Relaxed structures: P4/nmm Bi2OS2(001) on Fd-3m Si(100)

1 cell of Bi2OS2(001) on 1 of Si(100), with [010] along [011]; the film is strained by −2.8% and −2.8% in the plane and +2.8% along its normal. The learned potential PET-MAD placed the film on the substrate, for up to three pairs of terminations. DFT then relaxed up to 6 Å on each side of the interface, with the rest of the substrate held and the rest of the film rigid, and the same atoms of each slab alone.

The interface (8 Bi, 2 H, 4 O, 8 S and 17 Si atoms), relaxed in r2SCAN+rVV10:
39
Lattice="3.8403 0 0 0 3.8403 0 0 0 64.8" pbc="T T F"
H 1.923 1.659 6.563
H 1.915 3.691 7.713
Si 1.92 2.223 7.937
Si 3.839 1.895 9.228
Si 0 3.818 10.584
Si 1.92 0.002 11.94
Si 1.92 1.92 13.295
Si 0 1.92 14.653
Si 0 0 16.01
Si 1.92 0 17.368
Si 1.92 1.92 18.726
Si 0 1.92 20.084
Si 0 0 21.441
Si 1.92 0 22.799
Si 1.92 1.92 24.157
Si 0 1.92 25.523
Si 3.832 0 26.897
Si 1.915 0 28.292
Si 2.049 1.921 29.568
S 1.426 1.922 31.59
Bi 2.493 0.002 33.393
S 2.551 1.922 35.406
Bi 0.634 0.001 36.961
O 2.554 0.002 38.254
O 0.634 1.922 38.252
Bi 2.554 1.922 39.545
S 0.633 0.001 40.958
Bi 0.635 0 43.474
S 2.558 1.919 43.966
S 0.636 3.839 46.845
Bi 2.555 1.92 47.338
S 2.553 1.921 49.854
Bi 0.634 0.001 51.268
O 2.554 0.002 52.561
O 0.634 1.922 52.558
Bi 2.554 1.922 53.852
S 0.628 3.838 55.251
Bi 0.631 0.009 57.753
S 2.558 1.929 58.249

The strained slab of P4/nmm Bi2OS2(001) alone (8 Bi, 4 O and 8 S atoms), relaxed in r2SCAN+rVV10:
20
Lattice="3.8403 0 0 0 3.8403 0 0 0 40.32" pbc="T T F"
S 0.582 0.009 7.276
Bi 2.502 1.93 7.809
S 2.504 1.931 10.307
Bi 0.586 0.011 11.714
O 2.506 0.011 13.007
O 0.586 1.931 13.004
Bi 2.506 1.931 14.298
S 0.585 0.011 15.711
Bi 0.587 0.01 18.226
S 2.51 1.929 18.719
S 0.588 0.008 21.598
Bi 2.507 1.929 22.09
S 2.505 1.93 24.607
Bi 0.586 0.011 26.02
O 2.506 0.011 27.313
O 0.586 1.931 27.311
Bi 2.506 1.931 28.605
S 0.58 0.007 30.003
Bi 0.583 0.018 32.505
S 2.51 1.938 33.002
